Relaxed surfaces of Gd2ZrO5 (P21/c)

Miller indices refer to the conventional cell with roughly a = 7.5 Å, b = 5.5 Å, c = 11.3 Å, beta = 106.2°. A slab's termination, or an adsorbate's site, needn't be the most stable one. Unless it was free, the lattice is the bulk crystal's, which may come from another functional.

A (21-1) slab (32 Gd, 80 O and 16 Zr atoms), relaxed in r2SCAN with the first 52 atoms held:
128
Lattice="12.5385 0 0 -5.9173 11.4546 0 0 0 27.733" pbc="T T F"
O 0.389 3.432 11.652
O -0.881 7.568 11.844
O 3.155 1.933 11.926
O -2.751 9.752 12.016
Gd 11.423 1.8 12.073
Gd -0.715 5.352 12.184
Gd -3.437 7.54 12.162
Gd 2.839 7.55 12.17
Zr 2.369 3.817 12.324
Zr 8.638 3.817 12.324
Zr -0.59 9.544 12.324
Zr 5.679 9.544 12.324
Gd 1.899 0.083 12.477
Gd 8.174 0.093 12.485
Gd 5.453 2.282 12.463
Gd 5.853 5.834 12.574
O 1.571 9.336 12.631
O 1.583 5.7 12.721
O 5.619 0.065 12.803
O 4.349 4.202 12.995
O 4.36 11.108 13.112
O 10.469 3.618 13.288
O 4.882 7.9 13.325
O 7.685 2.247 13.354
O 7.972 5.547 13.363
O 0.17 1.386 13.871
O 6.937 10.064 13.862
O 2.225 3.55 14.408
O -0.865 5.903 14.37
O -3.363 7.833 14.445
O -0.578 9.204 14.379
O 2.747 0.343 14.621
O 2.758 7.248 14.738
O 1.488 11.385 14.93
O 5.524 5.75 15.012
O 5.536 2.114 15.102
Gd 1.253 5.616 15.159
Gd -1.068 11.357 15.248
Gd 1.654 9.169 15.27
Gd 5.208 11.367 15.256
Zr 1.427 1.906 15.409
Zr 7.696 1.906 15.409
Zr -1.532 7.633 15.409
Zr 4.738 7.633 15.409
Gd 7.822 6.098 15.549
Gd -1.995 3.91 15.571
Gd 4.268 3.9 15.563
O 9.857 1.698 15.717
Gd -4.316 9.651 15.66
O 3.952 9.517 15.807
O 7.988 3.882 15.889
O 6.717 8.019 16.081
O 7.327 1.503 8.191
O 1.226 1.777 8.335
O 4.405 7.428 8.337
O 1.058 9.554 8.271
O 4.336 0.078 8.415
O 4.656 4.179 8.578
O 4.81 11.068 8.601
O 9.151 3.744 8.765
O 7.496 9.703 8.802
Gd 3.224 9.382 9.006
Zr 0.395 11.401 9.011
Gd 6.708 3.556 9.126
O 7.578 6 9.096
Zr 0.169 0.171 9.206
Gd 9.412 1.435 9.151
Gd 0.378 3.561 9.334
Zr 9.585 5.628 9.254
Zr 3.626 5.783 9.266
O -2.471 7.685 9.276
Gd 6.388 7.836 9.344
Gd 3.431 1.928 9.429
O -0.77 5.504 9.369
Gd -2.793 9.947 9.438
Gd -0.068 7.803 9.46
O -0.961 1.913 9.814
O 2.054 7.206 9.937
O 2.441 4.14 10.134
O 2.119 0.256 10.199
O 5.585 1.763 10.232
O 2.2 11.216 10.186
O -0.555 9.854 10.304
O 4.553 6.236 10.872
O 4.319 9.006 10.894
O 9.263 2.098 11.31
O 9.644 5.423 11.259
O 6.473 11.197 11.275
O 6.811 4.025 11.379
O 7.031 7.996 11.535
O 0.076 3.454 16.198
O 0.296 7.426 16.354
O -2.156 9.352 16.423
O 0.634 0.253 16.458
O -2.537 6.027 16.474
O 2.787 2.445 16.839
O 2.554 5.214 16.861
O 7.662 1.596 17.429
O 4.906 0.234 17.547
O 1.521 9.688 17.501
O 4.987 11.195 17.534
O 4.665 7.31 17.599
O 5.052 4.245 17.797
O -4.471 9.537 17.919
Gd 9.9 1.503 18.295
Gd 7.174 3.648 18.273
Gd 3.676 9.522 18.304
Gd 0.719 3.614 18.389
O 7.877 5.946 18.364
Gd 6.728 7.889 18.399
O 9.577 3.765 18.457
Zr 3.48 5.667 18.467
Zr -2.479 5.823 18.479
Zr -5.601 11.279 18.527
O -0.471 5.45 18.637
Gd 0.399 7.894 18.607
Gd -2.305 10.015 18.583
Zr 6.712 0.049 18.722
Gd 3.882 2.068 18.727
O -0.389 1.748 18.931
O -2.044 7.706 18.969
O 2.297 0.383 19.132
O 2.45 7.271 19.155
O 2.77 11.373 19.318
O 2.701 4.022 19.396
O 5.881 9.673 19.398
O 6.048 1.896 19.462
O -0.22 9.947 19.542

A (21-1) slab (32 Gd, 80 O and 16 Zr atoms), relaxed in r2SCAN with the first 56 atoms held:
128
Lattice="12.5385 0 0 -5.9173 11.4546 0 0 0 27.2245" pbc="T T F"
O 7.223 1.57 11.293
O 4.108 7.371 11.322
O 1.019 9.724 11.284
O 4.438 0.199 11.359
O 4.63 4.164 11.535
O 4.642 11.069 11.652
O 9.288 3.752 11.844
O 7.407 9.571 11.926
O 7.419 5.935 12.016
Gd 3.137 9.437 12.073
Gd 9.454 1.535 12.184
Gd 0.47 3.734 12.17
Gd 6.733 3.723 12.162
Zr 0 0 12.324
Zr 6.269 0 12.324
Zr -2.959 5.727 12.324
Zr 3.311 5.727 12.324
Gd -0.112 7.731 12.485
Gd 6.151 7.721 12.477
Gd -2.833 9.919 12.463
Gd 3.484 2.017 12.574
O -0.798 5.519 12.631
O -0.786 1.883 12.721
O -2.667 7.703 12.803
O 1.98 0.385 12.995
O 1.991 7.291 13.112
O 2.513 4.084 13.325
O 2.183 11.256 13.288
O 5.603 1.73 13.363
O -0.601 9.884 13.354
O 4.568 6.247 13.862
O 4.422 9.024 13.871
O 9.305 2.086 14.37
O 6.807 4.016 14.445
O 9.591 5.387 14.379
O 6.477 11.188 14.408
O 6.999 7.98 14.621
O 0.389 3.432 14.738
O -0.881 7.568 14.93
O 3.155 1.933 15.012
O -2.751 9.752 15.102
Gd 11.423 1.8 15.159
Gd -3.437 7.54 15.248
Gd -0.715 5.352 15.27
Gd 2.839 7.55 15.256
Zr 2.369 3.817 15.409
Zr 8.638 3.817 15.409
Zr -0.59 9.544 15.409
Zr 5.679 9.544 15.409
Gd 5.453 2.282 15.549
Gd 1.899 0.083 15.563
Gd 8.174 0.093 15.571
Gd 5.853 5.834 15.66
O 1.571 9.336 15.717
O 1.583 5.7 15.807
O 5.619 0.065 15.889
O -1.255 5.795 8.226
O -0.955 9.151 8.241
O -0.804 1.848 8.361
O 2.006 3.649 8.401
O -3.919 7.693 8.437
O 5.555 9.411 8.381
O 2.262 0.388 8.579
O 2.485 7.294 8.615
O 0.883 11.405 8.688
O 5.141 5.875 8.85
Gd 0.858 5.583 9.033
Zr -1.945 7.551 9.028
Zr 1.06 1.953 9.144
O 7.792 3.812 9.11
Gd 1.182 9.114 9.113
Gd -1.617 11.214 9.097
O 5.215 2.183 9.199
Zr 4.455 7.858 9.219
Gd 4.82 11.397 9.233
Zr 7.23 1.801 9.267
Gd 10.299 3.764 9.259
Gd 3.987 4.009 9.329
Gd 7.434 6.072 9.391
Gd -4.849 9.539 9.445
O 9.319 1.617 9.76
O 3.347 9.577 9.833
O -0.28 3.783 10.148
O 6.41 7.836 10.247
O 0.196 0.226 10.303
O -2.879 5.995 10.324
O -0.155 7.421 10.254
O -2.698 9.411 10.296
O 1.993 5.268 10.948
O 2.03 2.394 10.983
O 4.363 4.212 16.175
O 4.308 11.06 16.231
O 10.447 3.597 16.421
O 7.625 2.193 16.549
O 8.012 5.54 16.485
O 4.732 7.846 16.548
O 0.044 1.376 17.02
O 6.903 10.051 17.004
O -0.891 5.853 17.53
O -0.591 9.266 17.472
O -3.355 7.898 17.618
O 2.283 3.47 17.676
O 2.621 0.41 17.856
O 5.763 5.743 18.053
Gd 1.585 9.225 18.293
Gd -1.132 11.311 18.269
Gd 5.043 11.292 18.333
O 5.467 2.174 18.406
Gd 4.34 4.128 18.367
Gd 1.106 5.476 18.354
Zr 1.107 1.828 18.524
Zr 7.661 2.002 18.531
Gd -2.026 4.007 18.62
Gd 7.94 6.175 18.618
Zr 4.808 7.576 18.56
O 9.664 1.606 18.685
Zr -1.563 7.698 18.718
O 1.196 11.353 18.663
O 3.823 9.356 18.8
Gd -4.353 9.749 18.793
O 3.271 6.227 18.86
O 8.131 3.862 19.05
O 0.095 3.529 19.21
O 0.502 7.536 19.197
O 6.645 8.022 19.302
O 0.353 0.225 19.511
O -2.191 9.543 19.505
O -2.534 6.127 19.582

A (013) slab (32 Gd, 80 O and 16 Zr atoms), relaxed in r2SCAN with the first 54 atoms held:
128
Lattice="7.4994 0 0 -3.1491 19.6192 0 0 0 27.6493" pbc="T T F"
O 3.915 13.169 11.617
O 0.313 5.995 11.732
O 6.066 3.186 11.912
O 2.463 15.901 11.876
O 2.86 7.171 11.965
Gd 0.572 8.336 12.027
Gd -1.452 11.991 11.973
Gd -1.002 18.158 12.019
Zr 2.175 5.268 12.318
Zr 5.925 5.268 12.318
Gd 4.228 8.927 12.284
Zr 0.601 15.077 12.318
Zr 4.35 15.077 12.318
Gd 0.122 1.608 12.353
Gd 3.778 2.2 12.61
Gd 2.204 11.997 12.618
O 1.49 3.364 12.672
O 5.784 7.35 12.724
Gd 2.654 18.163 12.664
O -1.262 14.254 12.761
O 4.037 4.54 12.905
O -2.714 16.986 13.02
O 2.358 0.45 13.164
O 5.49 0.822 13.3
O 4.491 10.971 13.255
O 0.417 16.967 13.416
O -0.085 11.602 13.715
O 1.286 14.011 13.935
O 0.784 8.646 14.233
O 6.36 5.172 14.349
O 4.21 14.642 14.394
O 1.992 5.544 14.486
O 3.915 8.627 14.629
O 0.313 1.454 14.744
O 2.463 11.359 14.889
O 2.917 18.263 14.925
O 2.86 2.63 14.977
Gd 0.572 3.794 15.04
Gd 6.047 7.45 14.985
Gd -1.002 13.616 15.032
Zr 2.175 0.726 15.331
Zr 5.925 0.726 15.331
Gd 4.228 4.386 15.296
Zr 0.601 10.536 15.331
Zr 4.35 10.536 15.331
Gd 4.472 16.686 15.366
Gd 2.204 7.456 15.63
Gd 0.629 17.277 15.622
O 5.784 2.808 15.737
Gd 2.654 13.622 15.676
O -1.659 18.442 15.684
O -1.262 9.712 15.773
O 4.037 -0.002 15.917
O 4.785 12.444 16.032
O 1.99 0.89 8.339
O -1.26 14.248 8.37
O 0.797 17.728 8.355
O -0.024 4.141 8.556
O 4.125 17.71 8.604
O 0.306 10.448 8.71
O 2.16 14.519 8.795
O 5.716 0.732 8.873
O 5.994 7.758 8.861
O 2.697 11.735 8.889
Gd -1.32 16.45 8.91
Gd 0.511 13.032 9
Gd 1.867 2.97 9.168
Zr 0.623 19.502 9.225
Gd 4.208 13.475 9.261
Zr -2.919 19.533 9.294
Gd 0.009 6.139 9.371
O 1.628 7.88 9.385
Zr -1.467 9.746 9.376
Zr 2.134 9.963 9.479
Gd 2.341 16.544 9.535
Gd 5.844 2.918 9.674
Gd 3.729 6.846 9.731
O -1.822 11.758 9.721
O 4.024 9.17 9.897
O -1.193 18.564 9.91
O 2.392 5.081 10.138
O 0.304 1.936 10.171
O 3.681 2.146 10.335
O 5.439 5.381 10.284
O 4.584 15.511 10.298
O -0.059 16.078 10.701
O 1.221 18.721 11.011
O 0.701 13.09 11.24
O -1.096 9.663 11.321
O 4.244 19.184 11.36
O 1.974 10.054 11.507
O -0.773 15.559 16.142
O 4.456 6.429 16.289
O 2.297 15.95 16.329
O 0.5 12.523 16.41
O -0.02 6.892 16.639
O 1.26 9.535 16.949
O 0.67 3.848 17.315
O 6.411 0.613 17.366
O 4.117 10.102 17.351
O 1.958 0.912 17.511
O 4.047 4.058 17.478
O 2.394 7.049 17.739
O 4.677 16.443 17.752
O 3.024 13.855 17.928
Gd -2.528 18.767 17.918
Gd 6.005 3.076 17.976
Gd -1.139 9.069 18.114
Zr -0.933 15.65 18.17
Zr 2.668 15.867 18.273
O -0.427 17.733 18.264
Gd 1.192 19.474 18.279
Zr 0.579 6.111 18.424
Zr 4.121 6.08 18.355
Gd 4.493 12.138 18.388
Gd 2.483 3.024 18.482
Gd 0.69 12.581 18.649
Gd 2.522 9.164 18.739
O 6.134 5.262 18.776
O -1.496 13.878 18.761
O 2.706 17.855 18.788
O -0.959 11.094 18.854
O 0.896 15.165 18.939
O 4.576 7.904 19.045
O 4.374 1.853 19.093
O 2.361 5.103 19.31
O 0.404 7.885 19.294
O 2.461 11.365 19.28
